Relaxed structures: I41/amd MoB(001) on Fm-3m NdTe(100)

2 cells of MoB(001) on 1 of NdTe(100), with [110] along [011]; the film is strained by +1.8% and +1.8% in the plane and −1.1% along its normal. The learned potential PET-MAD placed the film on the substrate, for up to three pairs of terminations. DFT then relaxed up to 6 Å on each side of the interface, with the rest of the substrate held and the rest of the film rigid, and the same atoms of each slab alone.

The interface (12 B, 12 Mo, 4 Nd and 4 Te atoms), relaxed in r2SCAN+rVV10:
32
Lattice="4.4823 0 0 0 4.4823 0 0 0 38.4" pbc="T T F"
Te 0.004 4.481 7.359
Nd 2.246 2.242 7.813
Nd 0 4.479 10.726
Te 2.242 2.238 10.906
Nd 2.245 2.246 13.944
Te 0.004 0.005 14.086
Te 2.24 2.258 17.136
Nd 4.479 0.019 17.716
B 2.253 0.007 19.965
B 0.012 2.248 19.965
Mo 2.253 2.248 20.28
Mo 0.013 0.007 20.503
Mo 2.254 0.007 22.247
Mo 0.013 2.248 22.247
B 0.013 0.007 22.918
B 2.254 2.248 22.908
B 3.373 1.13 23.947
B 1.135 3.367 23.946
Mo 1.134 1.128 24.647
Mo 3.374 3.368 24.647
Mo 3.375 1.128 26.413
Mo 1.134 3.369 26.413
B 1.134 1.126 27.095
B 3.375 3.367 27.095
B 0.013 0.005 28.176
B 2.254 2.247 28.176
Mo 2.256 0.006 28.786
Mo 0.014 2.247 28.786
Mo 0.014 0.01 30.669
Mo 2.256 2.251 30.669
B 2.256 0.01 30.995
B 0.015 2.252 30.995

The strained slab of I41/amd MoB(001) alone (12 B and 12 Mo atoms), relaxed in r2SCAN+rVV10:
24
Lattice="4.4823 0 0 0 4.4823 0 0 0 24" pbc="T T F"
B 2.257 0.014 6.472
B 0.016 2.255 6.472
Mo 0.016 0.014 6.88
Mo 2.257 2.255 6.88
Mo 2.257 0.014 8.715
Mo 0.016 2.255 8.714
B 0.016 0.014 9.381
B 2.257 2.255 9.381
B 3.378 1.134 10.417
B 1.137 3.375 10.417
Mo 1.137 1.134 11.11
Mo 3.378 3.375 11.11
Mo 3.378 1.134 12.88
Mo 1.137 3.376 12.88
B 1.137 1.133 13.563
B 3.378 3.374 13.563
B 0.016 0.012 14.644
B 2.257 2.253 14.644
Mo 2.259 0.012 15.253
Mo 0.018 2.253 15.253
Mo 0.018 0.016 17.137
Mo 2.259 2.257 17.137
B 2.26 0.017 17.463
B 0.018 2.258 17.463
